Relaxed point defects in Sc2S3 (Fddd)

Each is one defect in a periodic cell, named by the atoms that it adds and removes. Nearby atoms may have rearranged, and its site needn't be the most stable one. Unless it was free, the lattice is the bulk crystal's, which may come from another functional.

Cu in place of one Sc atom (CuS36Sc23, charge +4), loosely relaxed in HSE06:
60
Lattice="0 -10.4178 0 0 -5.2089 11.0604 -11.1209 -5.2089 0" pbc="T T T"
Cu -9.401 -14.49 0.882
S -10.382 -12.291 0.885
S -2.641 -11.743 0.938
Sc -6.559 -9.125 0.881
S -0.488 -8.691 0.86
S -6.464 -6.561 0.947
Sc -2.848 -3.904 0.887
S -6.699 -11.695 0.988
S -2.837 -6.437 0.993
S -10.212 -6.179 0.961
Sc -4.643 -11.7 2.627
S -8.303 -9.135 2.748
S -4.702 -9.113 2.652
Sc -8.314 -6.509 2.719
S -4.583 -3.87 2.726
S -0.989 -3.871 2.745
S -1.119 -9.018 2.751
Sc -4.684 -6.488 2.758
S -8.335 -14.313 2.885
Sc -0.938 -11.8 2.854
Sc -1.094 -6.328 2.883
Sc -8.267 -11.72 2.979
S -10.151 -16.829 4.521
S -10.317 -11.748 4.532
S -6.38 -11.655 4.526
S -2.85 -11.723 4.487
Sc -6.4 -9.09 4.524
S -6.524 -6.55 4.512
S -2.806 -6.406 4.611
Sc -2.844 -3.846 4.598
Sc -10.151 -14.294 4.692
Sc -8.29 -16.907 6.362
S -4.691 -14.262 6.4
Sc -4.633 -11.687 6.436
S -8.185 -9.056 6.365
S -8.412 -14.342 6.479
S -4.628 -9.155 6.452
S -0.881 -9.048 6.466
Sc -0.97 -6.484 6.51
S -1.069 -3.933 6.599
Sc -9.998 -9.129 7.925
S -10.11 -16.995 8.216
S -6.493 -16.908 8.181
Sc -3.045 -14.355 8.178
Sc -6.553 -14.277 8.24
Sc -2.792 -9.179 8.211
Sc -10.196 -14.399 8.294
S -2.853 -11.789 8.297
S -6.423 -11.704 8.254
Sc -6.404 -9.125 8.273
S -10.313 -11.666 8.352
S -2.688 -6.501 8.403
Sc -8.221 -17.006 9.936
S -8.403 -9.107 9.867
S -8.347 -14.453 10.047
S -4.731 -14.292 10.042
S -4.563 -9.174 10.043
Sc -4.668 -11.735 10.116
S -0.965 -9.175 10.072
Sc -0.908 -6.753 10.15

Cu in place of one Sc atom (CuS36Sc23, charge +3, atomic moments summing to 0.8 μB), relaxed in HSE06:
60
Lattice="0 -10.4178 0 0 -5.2089 11.0604 -11.1209 -5.2089 0" pbc="T T T"
S -10.853 -13.871 0.838
Cu -8.893 -4.616 0.836
S -2.694 -11.758 0.932
Sc -6.588 -9.104 0.891
Sc -2.874 -3.917 0.894
S -10.299 -11.889 0.953
S -6.64 -11.664 0.962
S -10.266 -6.546 0.985
S -6.574 -6.499 0.962
S -2.904 -6.448 0.978
S -0.823 -9.026 2.547
Sc -4.646 -11.679 2.642
S -4.732 -9.074 2.653
S -4.613 -3.861 2.732
S -1.038 -3.895 2.749
Sc -0.928 -11.799 2.787
S -8.325 -9.179 2.764
Sc -8.415 -6.614 2.809
Sc -4.722 -6.457 2.774
Sc -1.08 -6.371 2.812
S -8.304 -14.346 2.915
Sc -8.313 -11.765 2.887
S -10.328 -11.75 4.536
S -6.405 -11.656 4.515
S -2.855 -11.723 4.483
Sc -6.438 -9.113 4.527
S -6.561 -6.576 4.542
S -10.214 -16.837 4.577
Sc -10.169 -14.287 4.643
S -2.815 -6.418 4.578
Sc -2.852 -3.854 4.58
Sc -8.324 -16.884 6.398
S -4.711 -14.258 6.411
Sc -4.654 -11.682 6.411
S -4.653 -9.142 6.445
S -8.228 -9.04 6.388
S -8.45 -14.331 6.499
S -0.903 -9.034 6.472
Sc -0.988 -6.479 6.494
S -1.098 -3.923 6.599
Sc -10.051 -9.107 7.939
S -10.146 -16.972 8.244
S -6.546 -16.874 8.224
Sc -3.069 -14.348 8.191
Sc -6.587 -14.249 8.24
S -6.452 -11.67 8.246
Sc -2.809 -9.153 8.208
Sc -10.235 -14.374 8.299
S -2.893 -11.774 8.296
Sc -6.419 -9.08 8.262
S -10.339 -11.642 8.36
S -2.693 -6.482 8.408
S -8.425 -9.036 9.853
Sc -8.286 -16.933 10.02
S -4.599 -9.153 10.039
S -8.373 -14.392 10.059
S -4.772 -14.256 10.053
Sc -4.704 -11.704 10.111
S -1.014 -9.185 10.06
Sc -0.902 -6.76 10.206

Cu in place of one Sc atom (CuS36Sc23, charge +2), relaxed in HSE06:
60
Lattice="0 -10.4178 0 0 -5.2089 11.0604 -11.1209 -5.2089 0" pbc="T T T"
S -9.196 -15.047 0.922
Sc -6.431 -9.139 0.891
Cu -0.071 -8.629 0.909
Sc -2.727 -3.933 0.939
S -2.617 -11.785 1.043
S -10.172 -11.735 0.997
S -6.585 -11.677 0.963
S -6.339 -6.601 0.977
S -2.785 -6.491 0.984
S -8.195 -14.346 2.569
Sc -4.697 -11.778 2.684
S -8.26 -9.061 2.737
Sc -0.889 -6.536 2.736
S -4.555 -3.962 2.737
Sc -8.398 -11.579 2.777
S -4.701 -9.188 2.777
Sc -4.54 -6.584 2.807
Sc -8.075 -6.549 2.776
S -0.986 -3.881 2.813
S -0.942 -9.196 2.916
Sc -1.101 -11.718 3.065
S -10.034 -16.902 4.389
S -6.489 -11.72 4.506
Sc -10.226 -14.371 4.617
S -10.213 -11.836 4.556
S -2.95 -11.824 4.6
Sc -6.472 -9.17 4.626
S -6.462 -6.605 4.607
S -2.705 -6.506 4.554
Sc -2.824 -3.975 4.612
Sc -0.921 -6.552 6.403
Sc -8.347 -17.004 6.506
S -8.406 -14.446 6.486
S -4.641 -14.337 6.48
Sc -4.727 -11.801 6.465
S -4.685 -9.239 6.489
S -0.831 -9.114 6.496
S -0.998 -4.002 6.473
S -8.258 -9.128 6.608
Sc -6.506 -14.386 8.249
S -2.863 -11.781 8.242
Sc -10.3 -9.163 8.231
Sc -2.762 -9.215 8.21
S -2.816 -6.586 8.15
S -10.146 -16.984 8.31
Sc -2.834 -14.35 8.277
Sc -10.188 -14.343 8.34
S -6.424 -11.765 8.341
S -10.328 -11.743 8.346
Sc -6.368 -9.182 8.334
S -6.611 -17.009 8.37
Sc -1.182 -6.533 9.948
S -0.969 -14.458 9.983
S -8.288 -14.366 10.092
S -4.691 -14.327 10.052
Sc -4.571 -11.771 10.136
S -4.516 -9.214 10.069
S -0.985 -9.055 10.061
Sc -8.428 -16.884 10.202
S -8.369 -9.133 10.208

Cu in place of one Sc atom (CuS36Sc23, charge +1, atomic moments summing to 0.8 μB), relaxed in HSE06:
60
Lattice="0 -10.4178 0 0 -5.2089 11.0604 -11.1209 -5.2089 0" pbc="T T T"
Sc -6.511 -9.104 0.911
S -2.849 -6.494 0.936
Sc -2.813 -3.925 0.878
Cu -9.076 -14.089 1.003
S -10.014 -11.957 1.01
S -6.563 -11.659 0.995
S -6.485 -6.543 0.983
S -2.686 -11.819 1.065
S -10.549 -15.932 1.316
S -0.616 -9.514 2.542
Sc -0.918 -6.518 2.592
Sc -4.665 -11.735 2.7
S -4.718 -9.127 2.746
S -0.988 -4.013 2.724
S -4.581 -3.945 2.736
S -8.297 -9.051 2.763
Sc -8.268 -6.458 2.826
Sc -4.635 -6.546 2.77
Sc -8.33 -11.655 2.875
S -8.223 -14.255 3.047
Sc -1.006 -11.969 3.027
S -2.685 -6.567 4.445
S -10.341 -11.858 4.488
S -10.091 -16.932 4.6
S -2.884 -11.849 4.577
S -6.427 -11.631 4.558
Sc -6.488 -9.095 4.622
S -6.51 -6.537 4.577
Sc -2.877 -4.016 4.623
Sc -10.164 -14.388 4.721
Sc -0.956 -6.535 6.421
S -1.04 -3.995 6.408
Sc -8.332 -16.941 6.499
S -8.428 -14.37 6.544
S -4.65 -14.276 6.462
Sc -4.681 -11.719 6.464
S -4.685 -9.164 6.483
S -8.286 -9.057 6.495
S -0.881 -9.09 6.501
Sc -10.315 -9.088 8.218
Sc -2.805 -9.13 8.238
S -2.791 -6.525 8.222
S -10.138 -16.908 8.303
S -6.537 -16.917 8.294
Sc -6.513 -14.32 8.26
Sc -2.822 -14.32 8.281
S -10.342 -11.698 8.328
S -6.451 -11.72 8.286
S -2.89 -11.711 8.273
Sc -6.48 -9.1 8.298
Sc -10.226 -14.305 8.382
S -1.005 -14.315 9.929
S -8.417 -9.082 9.934
Sc -8.335 -16.946 10.111
S -8.312 -14.382 10.093
S -4.732 -14.265 10.065
Sc -4.67 -11.72 10.11
S -4.588 -9.166 10.065
S -1.008 -8.972 10.086
Sc -1.094 -6.373 10.062

Cu in place of one Sc atom (CuS36Sc23, atomic moments summing to 1.5 μB), loosely relaxed in HSE06:
60
Lattice="0 -10.4178 0 0 -5.2089 11.0604 -11.1209 -5.2089 0" pbc="T T T"
Sc -6.482 -9.118 0.906
Sc -2.778 -3.899 0.905
S -10.126 -11.958 0.995
S -2.708 -11.764 0.993
S -6.559 -11.67 0.988
S -6.421 -6.559 0.979
S -2.844 -6.456 0.971
S -10.261 -6.265 0.992
Cu -10.196 -14.321 1.079
S -8.481 -14.305 2.735
Sc -4.635 -11.711 2.703
S -8.285 -9.107 2.742
S -0.784 -9.127 2.733
Sc -8.347 -6.517 2.687
Sc -0.923 -6.495 2.685
S -0.979 -3.907 2.744
Sc -0.92 -11.751 2.822
Sc -8.339 -11.682 2.823
S -4.706 -9.106 2.765
Sc -4.627 -6.503 2.807
S -4.557 -3.898 2.76
S -10.122 -16.877 4.542
S -10.267 -11.772 4.539
S -2.837 -11.77 4.533
S -6.43 -11.672 4.536
S -6.565 -6.549 4.523
S -2.7 -6.474 4.527
Sc -6.491 -9.11 4.615
Sc -2.775 -3.916 4.614
Sc -10.194 -14.324 4.67
Sc -8.341 -16.93 6.456
S -8.399 -14.368 6.513
S -4.563 -14.26 6.503
Sc -4.632 -11.712 6.455
S -4.701 -9.162 6.501
S -8.281 -9.053 6.5
S -0.865 -9.056 6.516
Sc -0.923 -6.494 6.457
S -0.981 -3.952 6.497
Sc -6.48 -14.34 8.246
Sc -2.791 -9.095 8.246
S -10.124 -16.922 8.293
S -6.551 -16.934 8.287
Sc -2.75 -14.316 8.349
S -10.262 -11.721 8.295
S -6.415 -11.736 8.283
S -2.851 -11.7 8.286
Sc -10.195 -9.112 8.292
Sc -6.508 -9.122 8.349
S -2.716 -6.501 8.284
Sc -10.19 -14.321 8.364
Sc -8.344 -16.987 10.131
S -8.279 -14.404 10.083
S -0.882 -14.35 10.058
S -4.698 -14.271 10.072
Sc -4.635 -11.716 10.121
S -4.566 -9.161 10.078
S -8.383 -9.081 10.054
S -0.986 -9.029 10.077
Sc -0.926 -6.446 10.13

Cu in place of one Sc atom (CuS36Sc23, charge -1, atomic moments summing to 0.8 μB), loosely relaxed in HSE06:
60
Lattice="0 -10.4178 0 0 -5.2089 11.0604 -11.1209 -5.2089 0" pbc="T T T"
Sc -6.499 -9.117 0.906
Sc -2.765 -3.899 0.906
S -10.123 -11.996 1.012
S -2.717 -11.764 0.981
S -6.547 -11.671 0.978
S -6.415 -6.559 0.971
S -2.849 -6.458 0.968
S -10.262 -6.227 1.011
Cu -10.193 -14.32 1.365
Sc -4.634 -11.716 2.705
S -8.278 -9.109 2.739
S -4.712 -9.111 2.747
Sc -0.926 -6.561 2.685
Sc -8.342 -6.454 2.686
S -4.553 -3.902 2.747
S -0.988 -3.906 2.737
Sc -8.339 -11.745 2.813
Sc -0.924 -11.685 2.814
Sc -4.63 -6.507 2.811
S -8.331 -14.314 2.858
S -0.938 -9.118 2.858
S -10.124 -16.872 4.536
S -10.265 -11.772 4.532
S -2.85 -11.778 4.536
S -6.415 -11.657 4.537
S -6.547 -6.561 4.532
S -2.72 -6.457 4.535
Sc -10.195 -14.322 4.609
Sc -6.499 -9.107 4.595
Sc -2.767 -3.909 4.596
Sc -8.339 -16.929 6.444
Sc -4.631 -11.715 6.441
Sc -0.925 -6.505 6.444
S -8.411 -14.375 6.523
S -4.577 -14.263 6.487
S -4.686 -9.167 6.485
S -8.283 -9.052 6.472
S -0.854 -9.058 6.525
S -0.98 -3.962 6.473
Sc -6.485 -14.332 8.233
Sc -2.783 -9.1 8.234
S -10.121 -16.922 8.289
S -6.551 -16.922 8.273
Sc -2.756 -14.321 8.324
S -10.265 -11.716 8.288
S -6.412 -11.729 8.276
S -2.851 -11.703 8.278
Sc -10.192 -9.111 8.281
Sc -6.507 -9.108 8.323
S -2.713 -6.509 8.274
Sc -10.192 -14.321 8.362
S -0.912 -14.352 9.997
S -8.351 -9.083 9.997
Sc -8.341 -17.011 10.132
S -8.282 -14.416 10.08
S -4.705 -14.266 10.059
Sc -4.633 -11.714 10.119
S -4.562 -9.162 10.059
S -0.984 -9.018 10.077
Sc -0.924 -6.423 10.132

Cu in place of one Sc atom (CuS36Sc23, charge -2), relaxed in HSE06:
60
Lattice="0 -10.4178 0 0 -5.2089 11.0604 -11.1209 -5.2089 0" pbc="T T T"
Sc -6.51 -9.117 0.908
Sc -2.752 -3.9 0.909
S -10.118 -11.956 0.971
S -2.721 -11.757 0.972
S -6.545 -11.678 0.966
S -6.413 -6.555 0.96
S -2.852 -6.46 0.954
S -10.267 -6.267 0.97
Cu -10.192 -14.314 1.715
Sc -0.888 -6.616 2.645
Sc -8.382 -6.399 2.647
Sc -4.636 -11.713 2.702
S -8.274 -9.104 2.728
S -4.71 -9.107 2.736
S -4.555 -3.901 2.732
S -0.992 -3.91 2.73
Sc -8.377 -11.782 2.769
Sc -0.885 -11.653 2.77
Sc -4.629 -6.504 2.803
S -8.262 -14.308 3.024
S -1.006 -9.126 3.022
S -10.121 -16.879 4.53
S -10.268 -11.764 4.527
S -2.851 -11.789 4.52
S -6.414 -11.649 4.524
S -6.547 -6.568 4.514
S -2.718 -6.452 4.518
Sc -10.195 -14.322 4.632
Sc -6.513 -9.109 4.57
Sc -2.754 -3.912 4.571
Sc -8.332 -16.923 6.429
Sc -4.63 -11.712 6.414
Sc -0.933 -6.508 6.43
S -4.583 -14.262 6.47
S -4.682 -9.164 6.468
S -8.283 -9.045 6.454
S -0.981 -3.967 6.451
S -8.413 -14.373 6.558
S -0.851 -9.058 6.56
Sc -6.483 -14.332 8.234
Sc -2.787 -9.1 8.231
S -10.118 -16.927 8.275
S -6.552 -16.918 8.265
Sc -2.756 -14.334 8.301
S -10.269 -11.717 8.276
S -6.406 -11.728 8.26
S -2.858 -11.707 8.264
Sc -10.194 -9.112 8.282
Sc -6.505 -9.098 8.302
S -2.713 -6.516 8.267
Sc -10.191 -14.323 8.381
S -0.931 -14.342 9.956
S -8.332 -9.091 9.955
Sc -8.359 -17.025 10.142
S -8.271 -14.418 10.084
S -4.702 -14.266 10.053
Sc -4.635 -11.716 10.109
S -4.562 -9.166 10.057
S -0.996 -9.012 10.077
Sc -0.906 -6.407 10.145
